Relaxed structures: Cu4TiTe4

One point defect at a time was put into Cu4TiTe4: Ti vacancy; Cu-on-Ti antisite; Li interstitial. The perfect cell has 36 atoms. Its lattice was held, and the atoms relaxed.

Cu4TiTe4 (I-42m), relaxed in r2SCAN+D3(BJ):
{"group": "I-42m", "cell": {"a": 5.905, "c": 11.976}, "sites": [["Cu", "4c", 0, 0.5, 0], ["Cu", "4e", 0, 0, 0.2365], ["Te", "8i", 0.2411, 0.2411, 0.6259], ["Ti", "2a", 0, 0, 0]]}

A neutral Ti vacancy in Cu4TiTe4 (I-42m), 36-atom cell, spin-polarized, relaxed in r2SCAN:
{"group": "I-4m2", "cell": {"a": 8.423, "c": 24.118}, "sites": [["Cu", "4e", 0, 0, 0.116], ["Cu", "4e", 0, 0, 0.3812], ["Cu", "4f", 0, 0.5, 0.1256], ["Cu", "4f", 0, 0.5, 0.6323], ["Cu", "8g", 0.2496, 0.2496, 0.5], ["Cu", "8h", 0.2493, 0.2507, 0.25], ["Te", "8i", 0, 0.2406, 0.8128], ["Te", "8i", 0, 0.2458, 0.3141], ["Te", "8i", 0, 0.2538, 0.0601], ["Te", "8i", 0, 0.2576, 0.5628], ["Ti", "2b", 0, 0, 0.5], ["Ti", "2c", 0, 0.5, 0.25], ["Ti", "2d", 0, 0.5, 0.75]]}

A neutral Ti vacancy in Cu4TiTe4 (I-42m), 36-atom cell, spin-polarized, relaxed in PBEsol (doubtful):
{"group": "I-4m2", "cell": {"a": 8.31, "c": 23.895}, "sites": [["Cu", "4e", 0, 0, 0.1163], ["Cu", "4e", 0, 0, 0.3816], ["Cu", "4f", 0, 0.5, 0.1264], ["Cu", "4f", 0, 0.5, 0.6329], ["Cu", "8g", 0.2479, 0.2479, 0.5], ["Cu", "8h", 0.2492, 0.2508, 0.25], ["Te", "8i", 0, 0.2377, 0.813], ["Te", "8i", 0, 0.2434, 0.3145], ["Te", "8i", 0, 0.2547, 0.06], ["Te", "8i", 0, 0.2603, 0.5633], ["Ti", "2b", 0, 0, 0.5], ["Ti", "2c", 0, 0.5, 0.25], ["Ti", "2d", 0, 0.5, 0.75]]}

A neutral Ti vacancy in Cu4TiTe4 (I-42m), 36-atom cell, spin-polarized, relaxed in r2SCAN+D3(BJ):
{"group": "I-4m2", "cell": {"a": 8.35, "c": 23.952}, "sites": [["Cu", "4e", 0, 0, 0.1162], ["Cu", "4e", 0, 0, 0.3812], ["Cu", "4f", 0, 0.5, 0.1258], ["Cu", "4f", 0, 0.5, 0.6324], ["Cu", "8g", 0.2491, 0.2491, 0.5], ["Cu", "8h", 0.2492, 0.2508, 0.25], ["Te", "8i", 0, 0.2391, 0.813], ["Te", "8i", 0, 0.2445, 0.3144], ["Te", "8i", 0, 0.2541, 0.0601], ["Te", "8i", 0, 0.2591, 0.5632], ["Ti", "2b", 0, 0, 0.5], ["Ti", "2c", 0, 0.5, 0.25], ["Ti", "2d", 0, 0.5, 0.75]]}

A neutral Cu-on-Ti antisite in Cu4TiTe4 (I-42m), 36-atom cell, relaxed in r2SCAN:
{"group": "I-4m2", "cell": {"a": 8.423, "c": 24.118}, "sites": [["Cu", "2a", 0, 0, 0], ["Cu", "4e", 0, 0, 0.1142], ["Cu", "4e", 0, 0, 0.3816], ["Cu", "4f", 0, 0.5, 0.1304], ["Cu", "4f", 0, 0.5, 0.6321], ["Cu", "8g", 0.2498, 0.2498, 0.5], ["Cu", "8h", 0.2495, 0.2505, 0.75], ["Te", "8i", 0, 0.2408, 0.8132], ["Te", "8i", 0, 0.2428, 0.313], ["Te", "8i", 0, 0.2578, 0.5627], ["Te", "8i", 0, 0.2613, 0.0613], ["Ti", "2b", 0, 0, 0.5], ["Ti", "2c", 0, 0.5, 0.25], ["Ti", "2d", 0, 0.5, 0.75]]}

A neutral Cu-on-Ti antisite in Cu4TiTe4 (I-42m), 36-atom cell, relaxed in PBEsol:
{"group": "I-4m2", "cell": {"a": 8.31, "c": 23.895}, "sites": [["Cu", "2a", 0, 0, 0], ["Cu", "4e", 0, 0, 0.1141], ["Cu", "4e", 0, 0, 0.3822], ["Cu", "4f", 0, 0.5, 0.1316], ["Cu", "4f", 0, 0.5, 0.6327], ["Cu", "8g", 0.2495, 0.2495, 0.5], ["Cu", "8h", 0.2495, 0.2505, 0.75], ["Te", "8i", 0, 0.2379, 0.8135], ["Te", "8i", 0, 0.2399, 0.3133], ["Te", "8i", 0, 0.2608, 0.563], ["Te", "8i", 0, 0.2638, 0.0616], ["Ti", "2b", 0, 0, 0.5], ["Ti", "2c", 0, 0.5, 0.25], ["Ti", "2d", 0, 0.5, 0.75]]}

A neutral Cu-on-Ti antisite in Cu4TiTe4 (I-42m), 36-atom cell, relaxed in r2SCAN+D3(BJ):
{"group": "I-4m2", "cell": {"a": 8.35, "c": 23.952}, "sites": [["Cu", "2a", 0, 0, 0], ["Cu", "4e", 0, 0, 0.1144], ["Cu", "4e", 0, 0, 0.3817], ["Cu", "4f", 0, 0.5, 0.1307], ["Cu", "4f", 0, 0.5, 0.6321], ["Cu", "8g", 0.2499, 0.2499, 0.5], ["Cu", "8h", 0.2495, 0.2505, 0.75], ["Te", "8i", 0, 0.2393, 0.8134], ["Te", "8i", 0, 0.2413, 0.3132], ["Te", "8i", 0, 0.2594, 0.5629], ["Te", "8i", 0, 0.2625, 0.0616], ["Ti", "2b", 0, 0, 0.5], ["Ti", "2c", 0, 0.5, 0.25], ["Ti", "2d", 0, 0.5, 0.75]]}

A neutral Li interstitial in Cu4TiTe4 (I-42m), 36-atom cell, relaxed in r2SCAN:
37
Lattice="5.956 -5.956 0 -5.956 -5.956 0 0 5.956 -12.0589" pbc="T T T"
Ti 0.003 0.003 -12.054
Te 4.395 -1.561 -10.591
Te 1.53 -4.426 -10.548
Te -1.533 -1.533 -10.541
Te 1.539 1.539 -10.54
Cu -0.049 -6.005 -9.257
Cu 0.002 0.002 -9.204
Cu -2.964 -2.964 -8.906
Cu 3.024 -2.932 -8.882
Li 1.366 -4.59 -7.66
Te -1.473 -4.531 -7.556
Te -4.531 -1.473 -7.556
Te 1.449 -1.43 -7.533
Te -1.43 1.449 -7.533
Cu 0.001 -8.927 -5.991
Cu -2.971 -5.955 -5.991
Ti -2.988 -2.988 -6.008
Cu -0.007 -2.973 -6.02
Ti 3.017 -2.939 -5.991
Cu -2.973 -0.007 -6.02
Te -1.418 -7.374 -4.485
Te -4.517 -4.517 -4.495
Te 1.461 -4.495 -4.495
Te -1.447 -1.447 -4.509
Cu -2.98 -2.98 -3.16
Cu 3.001 -2.955 -3.152
Cu -0.005 -0.005 -2.857
Cu 0.012 -5.944 -2.842
Te 1.533 -7.494 -1.512
Te -1.538 -4.423 -1.512
Te 4.42 -4.418 -1.519
Te 1.538 -1.536 -1.519
Cu -0.011 -8.931 0.001
Cu -2.975 -5.967 0.001
Cu 2.966 -5.944 -0.013
Cu 0.012 -2.99 -0.013
Ti -0.014 -0.014 -0.022

A neutral Li interstitial in Cu4TiTe4 (I-42m), 36-atom cell, relaxed in PBEsol:
37
Lattice="5.8762 -5.8762 0 -5.8762 -5.8762 0 0 5.8762 -11.9476" pbc="T T T"
Ti 0.003 0.003 -11.943
Te 4.325 -1.551 -10.487
Te 1.532 -4.344 -10.45
Te -1.527 -1.527 -10.437
Te 1.533 1.533 -10.437
Cu -0.039 -5.916 -9.181
Cu 0.002 0.002 -9.13
Cu -2.927 -2.927 -8.81
Cu 2.983 -2.893 -8.789
Li 1.358 -4.518 -7.588
Te -1.447 -4.492 -7.493
Te -4.492 -1.447 -7.493
Te 1.414 -1.394 -7.467
Te -1.394 1.414 -7.467
Ti -2.95 -2.95 -5.955
Cu -0.011 -2.94 -5.971
Cu -2.94 -0.011 -5.971
Cu -0.001 -8.812 -5.931
Cu -2.935 -5.878 -5.931
Ti 2.976 -2.9 -5.937
Te -1.413 -1.413 -4.467
Te -1.384 -7.26 -4.435
Te -4.473 -4.473 -4.443
Te 1.425 -4.451 -4.448
Cu -2.938 -2.938 -3.145
Cu 2.959 -2.917 -3.138
Cu 0.016 -5.861 -2.801
Cu -0.009 -0.009 -2.818
Te 1.529 -7.41 -1.504
Te -1.534 -4.347 -1.504
Te 4.346 -4.344 -1.511
Te 1.533 -1.531 -1.511
Cu -0.01 -8.811 0.001
Cu -2.934 -5.886 0.001
Cu 2.927 -5.864 -0.011
Cu 0.012 -2.949 -0.011
Ti -0.01 -0.01 -0.019

A neutral Li interstitial in Cu4TiTe4 (I-42m), 36-atom cell, relaxed in r2SCAN+D3(BJ):
37
Lattice="5.9047 -5.9047 0 -5.9047 -5.9047 0 0 5.9047 -11.9758" pbc="T T T"
Cu -0.01 -2.949 -11.974
Cu -2.949 -0.01 -11.974
Ti 0.003 0.003 -11.971
Te 1.527 -4.378 -10.47
Te 4.35 -1.554 -10.514
Te -1.527 -1.527 -10.463
Te 1.533 1.533 -10.462
Cu -0.047 -5.952 -9.192
Cu 0.002 0.002 -9.139
Cu -2.94 -2.94 -8.842
Cu 2.995 -2.909 -8.822
Li 1.358 -4.547 -7.606
Te -1.456 -4.502 -7.51
Te -4.502 -1.456 -7.51
Te 1.429 -1.409 -7.485
Te -1.409 1.429 -7.485
Ti -2.963 -2.963 -5.968
Cu -0.009 -2.949 -5.981
Ti 2.992 -2.912 -5.95
Cu -2.949 -0.009 -5.981
Cu 0 -8.852 -5.949
Cu -2.948 -5.905 -5.949
Te -4.487 -4.487 -4.458
Te 1.441 -4.463 -4.459
Te -1.427 -1.427 -4.475
Te -1.397 -7.301 -4.449
Cu -2.954 -2.954 -3.14
Cu 2.975 -2.929 -3.133
Cu 0.015 -5.889 -2.821
Cu -0.007 -0.007 -2.837
Te 1.528 -7.438 -1.507
Te -1.533 -4.377 -1.507
Te 4.375 -4.372 -1.514
Te 1.533 -1.53 -1.514
Cu 2.941 -5.892 -0.012
Cu 0.013 -2.964 -0.012
Ti -0.012 -0.012 -0.021
